Relaxed surfaces of Zr2W2C3 (C2/m)

Miller indices refer to the conventional cell with roughly a = 11.0 Å, b = 3.2 Å, c = 5.5 Å, beta = 108.1°. A slab's termination, or an adsorbate's site, needn't be the most stable one. Unless it was free, the lattice is the bulk crystal's, which may come from another functional.

A (31-1) slab (12 C, 8 W and 8 Zr atoms), relaxed in RPBE:
28
Lattice="6.3904 0 0 2.4368 6.2149 0 0 0 22.5736" pbc="T T F"
C 6.073 3.145 7.63
C 2.8 3.059 7.709
C 2.502 6.21 7.658
Zr 4.541 1.438 7.798
W 1.156 1.734 7.797
Zr 4.375 4.71 7.832
W 7.705 4.527 8.049
W 5.954 3.146 9.867
C 4.775 1.464 10.08
C 4.397 4.589 10.099
C 7.603 4.558 10.117
Zr 0.364 0.059 10.154
Zr 2.848 2.871 10.166
W 6.022 6.015 10.342
W 4.358 4.584 12.232
Zr 5.096 1.513 12.407
Zr 7.58 4.325 12.42
C 3.168 2.92 12.494
C 2.778 6.04 12.456
C 5.984 6.009 12.474
W 1.99 1.237 12.706
W 2.675 6.071 14.525
Zr 6.005 5.888 14.742
W 6.787 2.65 14.777
Zr 3.402 2.945 14.775
C 1.871 1.239 14.944
C 5.143 1.325 14.864
C 7.879 4.389 14.915

A (31-1) slab with CO added as an adsorbate (13 C, 1 O, 8 W and 8 Zr atoms), relaxed in RPBE with the first 14 atoms held:
30
Lattice="6.3904 0 0 2.4368 6.2149 0 0 0 22.5736" pbc="T T F"
C 6.073 3.145 6.38
C 2.502 6.21 6.408
Zr 4.541 1.438 6.548
W 1.156 1.734 6.547
C 2.8 3.059 6.459
Zr 4.375 4.71 6.582
W 7.705 4.527 6.799
W 5.954 3.146 8.617
C 4.775 1.464 8.83
C 4.397 4.589 8.849
Zr 0.364 0.059 8.904
Zr 2.848 2.871 8.916
C 7.603 4.558 8.867
W 6.022 6.015 9.092
W 4.36 4.593 10.982
Zr 5.094 1.519 11.16
Zr 7.599 4.337 11.186
C 5.985 6.015 11.222
C 2.778 6.054 11.194
C 3.161 2.929 11.256
W 2.01 1.233 11.426
W 2.662 6.108 13.262
Zr 3.389 2.932 13.539
Zr 5.986 5.886 13.484
C 5.118 1.304 13.581
C 7.92 4.436 13.633
C 1.857 1.258 13.693
W 6.734 2.708 13.688
C 6.306 3.276 15.581
O 6.125 3.552 16.708

A (31-1) slab with CO added as an adsorbate (13 C, 1 O, 8 W and 8 Zr atoms), relaxed in RPBE with the first 14 atoms held:
30
Lattice="6.3904 0 0 2.4368 6.2149 0 0 0 22.5736" pbc="T T F"
C 6.073 3.145 6.38
C 2.502 6.21 6.408
Zr 4.541 1.438 6.548
W 1.156 1.734 6.547
C 2.8 3.059 6.459
Zr 4.375 4.71 6.582
W 7.705 4.527 6.799
W 5.954 3.146 8.617
C 4.775 1.464 8.83
C 4.397 4.589 8.849
Zr 0.364 0.059 8.904
Zr 2.848 2.871 8.916
C 7.603 4.558 8.867
W 6.022 6.015 9.092
W 4.355 4.595 10.977
Zr 5.096 1.52 11.16
Zr 7.588 4.336 11.192
C 5.983 6.013 11.231
C 2.778 6.058 11.192
C 3.157 2.927 11.251
W 2.026 1.22 11.438
W 2.661 6.124 13.254
Zr 3.384 2.922 13.527
C 5.119 1.311 13.579
C 7.972 4.433 13.611
Zr 5.999 5.863 13.552
C 1.855 1.26 13.691
W 6.71 2.723 13.696
C 6.036 3.899 15.15
O 5.759 4.828 15.88
